Relaxed structures: C2/m MgMoO4(110) on P63/mmc InSe(0001)

2 cells of MgMoO4(110) on 7 of InSe(0001), with [1-10] along [1-100]; the film is strained by +3.6% and +0.6% in the plane and −1.3% along its normal. The learned potential PET-MAD placed the film on the substrate, for up to three pairs of terminations. DFT then relaxed up to 6 Å on each side of the interface, with the rest of the substrate held and the rest of the film rigid, and the same atoms of each slab alone.

The interface (42 In, 24 Mg, 24 Mo, 96 O and 42 Se atoms), relaxed in r2SCAN+rVV10:
228
Lattice="0 6.9726 0 -14.0897 -3.4863 0 0 0 57.6" pbc="T T F"
Se -14.083 -1.156 7.226
Se -10.058 -1.156 7.226
Se -6.032 -1.156 7.226
Se -12.07 2.33 7.226
Se -8.045 2.33 7.226
Se -4.019 2.33 7.226
Se -2.006 5.816 7.226
In -12.071 -2.317 8.495
In -14.084 1.17 8.495
In -10.058 1.17 8.495
In -6.033 1.17 8.495
In -2.007 1.17 8.495
In -8.045 4.656 8.495
In -4.02 4.656 8.495
In -12.077 -2.324 11.293
In -10.064 1.162 11.293
In -6.038 1.162 11.293
In -2.013 1.162 11.293
In -8.051 4.648 11.293
In -4.026 4.648 11.293
In 0 4.648 11.293
Se -10.064 -1.162 12.56
Se -6.038 -1.162 12.56
Se -12.077 2.324 12.56
Se -8.051 2.324 12.56
Se -4.026 2.324 12.56
Se 0 2.324 12.56
Se -2.013 5.81 12.56
Se -12.077 -2.324 15.689
Se -10.064 1.162 15.689
Se -6.038 1.162 15.689
Se -2.013 1.162 15.689
Se -8.051 4.648 15.689
Se -4.026 4.648 15.689
Se 0 4.648 15.689
In -10.064 -1.162 16.957
In -6.038 -1.162 16.957
In -12.077 2.324 16.957
In -8.051 2.324 16.957
In -4.026 2.324 16.957
In 0 2.324 16.957
In -2.013 5.81 16.957
In -10.064 -1.162 19.748
In -6.038 -1.162 19.748
In -12.077 2.324 19.748
In -8.051 2.324 19.748
In -4.026 2.324 19.748
In 0 2.324 19.748
In -2.013 5.81 19.748
Se -12.077 -2.324 21.016
Se -10.064 1.162 21.016
Se -6.038 1.162 21.016
Se -2.013 1.162 21.016
Se -8.051 4.648 21.016
Se -4.026 4.648 21.016
Se 0 4.648 21.016
Se -10.064 -1.162 24.145
Se -6.038 -1.162 24.145
Se -12.077 2.324 24.145
Se -8.051 2.324 24.145
Se -4.026 2.324 24.145
Se 0 2.324 24.145
Se -2.013 5.81 24.145
In -12.082 -2.328 25.421
In -14.087 1.159 25.402
In -10.064 1.163 25.417
In -6.038 1.164 25.406
In -2.015 1.165 25.404
In -8.047 4.649 25.405
In -4.025 4.648 25.411
In -12.084 -2.335 28.227
In -14.085 1.148 28.179
In -10.061 1.151 28.211
In -6.037 1.192 28.188
In -2.027 1.17 28.184
In -4.015 4.649 28.195
In -8.059 4.653 28.191
Se -6.022 -1.136 29.441
Se -1.988 5.815 29.418
Se -10.063 -1.172 29.467
Se -12.084 2.289 29.476
Se -8.05 2.335 29.465
Se -4.029 2.333 29.46
Se -0.029 2.322 29.469
O -10.293 0.738 32.244
O -3.295 5.904 32.328
O -12.635 -0.892 32.435
O -5.647 4.283 32.428
O -0.404 4.653 32.413
O -7.461 -0.575 32.455
O -9.801 -2.132 32.649
O -1.008 0.547 32.599
Mg -12.317 1.179 32.642
O -5.077 1.427 32.634
O -2.771 3.088 32.592
Mg -5.301 -0.615 32.655
O -12.135 3.225 32.691
O -8.02 2.279 32.79
Mg -0.737 2.588 32.778
Mg -7.784 4.33 32.845
Mo -8.699 0.678 33.012
Mo -1.642 5.919 32.957
Mo -11.512 -2.166 33.121
Mo -4.478 3.018 33.072
O -5.129 -0.503 34.633
O -12.152 1.243 34.62
O -8.956 0.355 34.706
O -0.562 2.284 34.748
O -1.784 5.678 34.678
O -11.565 -1.909 34.841
O -4.511 3.261 34.797
O -7.596 4.105 34.794
Mo -5.166 -0.201 36.341
Mo -12.199 1.543 36.33
Mo -0.942 2.075 36.435
Mo -7.995 3.825 36.461
O -8.726 2.258 36.64
Mg -8.869 0.195 36.72
O -1.689 0.526 36.671
O -4.568 1.379 36.721
O -11.605 3.123 36.713
O -2.191 3.357 36.74
Mg -1.807 5.434 36.706
O -9.253 -1.884 36.785
Mg -11.378 -1.83 36.836
O -13.887 1.466 36.839
Mg -4.331 3.397 36.812
O -6.854 -0.275 36.852
O -11.075 0.307 37.123
O -4.03 5.536 37.123
O -13.423 -1.508 37.277
O -6.378 3.722 37.277
O -8.812 0.061 38.785
O -1.767 5.291 38.785
O -11.156 -1.745 38.936
O -4.111 3.484 38.936
Mg -10.877 0.38 39.213
Mg -3.833 5.609 39.213
Mg -13.379 -1.68 39.343
O -6.002 -1.355 39.326
O -13.047 0.388 39.326
O -1.334 2.192 39.277
Mg -6.334 3.549 39.343
O -8.379 3.936 39.277
O -3.687 0.676 39.448
O -6.444 1.483 39.389
O -10.732 2.419 39.448
O -13.488 3.226 39.389
Mo -7.22 -0.048 39.65
Mo -0.175 5.181 39.65
Mo -3.027 2.245 39.785
Mo -10.072 3.988 39.785
O -10.685 0.388 41.198
O -3.641 5.618 41.198
O -13.171 -1.963 41.34
O -7.619 -0.244 41.335
O -6.126 3.266 41.34
O -0.574 4.986 41.335
O -3.058 2.634 41.479
O -10.103 4.378 41.479
Mo -10.719 0.775 42.893
Mo -3.674 6.004 42.893
Mo -13.57 -2.164 43.024
Mo -6.526 3.065 43.024
O -3.01 0.599 43.23
O -10.055 2.343 43.23
Mg -7.408 -0.528 43.331
O -7.31 1.539 43.286
O -0.69 2.635 43.349
O -7.734 4.379 43.349
Mg -0.363 4.701 43.331
O -0.265 6.768 43.286
O -5.365 -0.915 43.402
O -12.409 0.828 43.402
Mg -2.865 2.64 43.463
Mg -9.909 4.384 43.463
O -9.631 -0.463 43.737
O -2.586 4.766 43.737
O -11.979 -2.277 43.891
O -4.934 2.952 43.891
O -7.367 -0.708 45.399
O -0.322 4.521 45.399
O -2.667 2.714 45.55
O -9.712 4.458 45.55
O -13.942 -1.958 45.816
Mg -9.433 -0.39 45.827
O -6.897 3.272 45.816
Mg -2.388 4.84 45.827
O -11.555 -0.343 45.903
O -2.134 -0.116 45.937
O -9.179 1.627 45.937
O -4.51 4.886 45.903
Mg -11.93 -2.419 45.965
O -5.007 0.752 45.981
O -12.051 2.495 45.981
Mg -4.885 2.811 45.965
Mo -5.751 -0.8 46.219
Mo -12.796 0.944 46.219
Mo -1.54 1.464 46.32
Mo -8.585 3.207 46.32
O -9.254 -0.258 47.844
O -2.209 4.971 47.844
O -6.129 -1.022 47.901
O -13.174 0.721 47.901
O -11.926 -2.661 47.977
O -1.573 1.748 48.031
O -4.881 2.568 47.977
O -8.618 3.491 48.031
Mo -9.282 -0.023 49.573
Mo -2.237 5.207 49.573
Mo -12.12 -2.918 49.695
Mo -5.076 2.311 49.695
Mg -5.973 -1.335 49.854
Mg -13.018 0.409 49.854
O -1.645 -0.174 50.018
O -5.719 0.71 50.021
O -8.69 1.569 50.018
Mg -1.431 1.873 49.994
O -12.764 2.453 50.021
Mg -8.475 3.616 49.994
O -10.987 -0.085 50.052
O -3.942 5.144 50.052
O -13.358 -1.646 50.222
O -8.124 -1.299 50.219
O -6.313 3.584 50.222
O -1.079 3.931 50.219
O -3.448 2.31 50.38
O -10.493 4.053 50.38

The strained slab of C2/m MgMoO4(110) alone (24 Mg, 24 Mo and 96 O atoms), relaxed in r2SCAN+rVV10:
144
Lattice="0 6.9726 0 -14.0897 -3.4863 0 0 0 32" pbc="T T F"
O -10.296 0.703 6.937
O -3.251 5.932 6.938
O -12.665 -0.914 7.101
O -7.44 -0.572 7.107
O -5.62 4.315 7.101
O -0.395 4.657 7.107
O -9.812 -2.128 7.28
Mg -5.267 -0.596 7.337
O -0.981 0.551 7.329
Mg -12.312 1.148 7.336
O -5.067 1.446 7.29
O -8.026 2.294 7.332
O -2.768 3.101 7.28
O -12.111 3.189 7.291
Mg -0.74 2.597 7.49
Mg -7.785 4.34 7.49
Mo -8.678 0.693 7.644
Mo -1.632 5.923 7.644
Mo -11.52 -2.195 7.75
Mo -4.475 3.034 7.75
O -5.103 -0.483 9.304
O -12.148 1.26 9.304
O -8.883 0.426 9.357
O -0.566 2.307 9.444
O -7.61 4.053 9.444
O -1.836 5.658 9.358
O -11.565 -1.969 9.478
O -4.521 3.26 9.478
Mo -5.157 -0.195 11.014
Mo -12.202 1.548 11.014
Mo -0.95 2.078 11.124
Mo -7.995 3.821 11.124
O -1.692 0.523 11.345
O -8.736 2.266 11.343
O -9.245 -1.874 11.43
Mg -8.86 0.202 11.377
O -4.564 1.382 11.41
O -11.609 3.125 11.409
O -2.2 3.356 11.429
Mg -1.815 5.432 11.377
Mg -11.378 -1.831 11.486
O -6.848 -0.276 11.514
O -13.892 1.467 11.514
Mg -4.333 3.399 11.486
O -11.075 0.305 11.791
O -4.03 5.535 11.791
O -13.422 -1.509 11.944
O -6.378 3.721 11.944
O -8.811 0.06 13.452
O -1.766 5.29 13.452
O -11.155 -1.746 13.604
O -4.11 3.483 13.604
Mg -10.877 0.379 13.88
O -1.334 2.191 13.944
O -8.379 3.934 13.944
Mg -3.832 5.608 13.88
Mg -13.378 -1.682 14.011
O -6.001 -1.356 13.994
O -13.046 0.387 13.994
Mg -6.333 3.548 14.011
O -3.686 0.675 14.116
O -6.443 1.482 14.056
O -10.731 2.418 14.116
O -13.488 3.225 14.056
Mo -7.219 -0.05 14.317
Mo -0.174 5.18 14.317
Mo -3.026 2.244 14.453
Mo -10.071 3.987 14.453
O -10.685 0.387 15.866
O -3.64 5.617 15.866
O -13.17 -1.964 16.007
O -7.618 -0.245 16.003
O -6.125 3.265 16.007
O -0.574 4.985 16.003
O -3.057 2.633 16.147
O -10.102 4.376 16.147
Mo -10.718 0.773 17.561
Mo -3.674 6.003 17.561
Mo -13.57 -2.165 17.692
Mo -6.525 3.064 17.692
O -3.01 0.598 17.898
O -10.055 2.341 17.898
Mg -7.408 -0.529 17.999
O -7.309 1.537 17.954
O -0.689 2.634 18.017
O -7.734 4.377 18.017
Mg -0.363 4.7 17.999
O -0.264 6.767 17.954
O -5.364 -0.917 18.07
O -12.409 0.827 18.07
Mg -2.864 2.639 18.131
Mg -9.909 4.382 18.131
O -9.63 -0.464 18.405
O -2.585 4.765 18.405
O -11.978 -2.278 18.558
O -4.933 2.951 18.558
O -7.367 -0.71 20.066
O -0.322 4.52 20.066
O -2.666 2.713 20.218
O -9.711 4.456 20.218
O -13.942 -1.959 20.483
Mg -9.432 -0.391 20.494
O -6.897 3.271 20.483
Mg -2.388 4.838 20.494
Mg -11.929 -2.42 20.633
O -11.554 -0.344 20.571
O -2.133 -0.117 20.605
O -5.006 0.751 20.649
O -9.178 1.626 20.605
O -12.051 2.494 20.649
Mg -4.884 2.809 20.633
O -4.509 4.885 20.571
Mo -5.75 -0.801 20.886
Mo -12.795 0.942 20.886
Mo -1.539 1.462 20.988
Mo -8.584 3.206 20.988
O -9.254 -0.259 22.512
O -2.209 4.97 22.512
O -11.925 -2.662 22.644
O -6.129 -1.023 22.568
O -13.174 0.72 22.568
O -4.88 2.567 22.644
O -1.572 1.747 22.698
O -8.617 3.49 22.698
Mo -9.281 -0.024 24.241
Mo -2.237 5.205 24.241
Mo -12.12 -2.919 24.362
Mo -5.075 2.31 24.362
Mg -5.973 -1.336 24.522
Mg -13.017 0.407 24.522
O -1.645 -0.175 24.686
O -10.986 -0.086 24.719
O -5.718 0.709 24.689
O -8.689 1.568 24.686
Mg -1.43 1.872 24.662
O -12.763 2.452 24.689
Mg -8.475 3.615 24.662
O -3.942 5.143 24.719
O -13.357 -1.647 24.889
O -8.123 -1.3 24.886
O -6.312 3.583 24.889
O -1.078 3.93 24.886
O -3.447 2.309 25.048
O -10.492 4.052 25.048
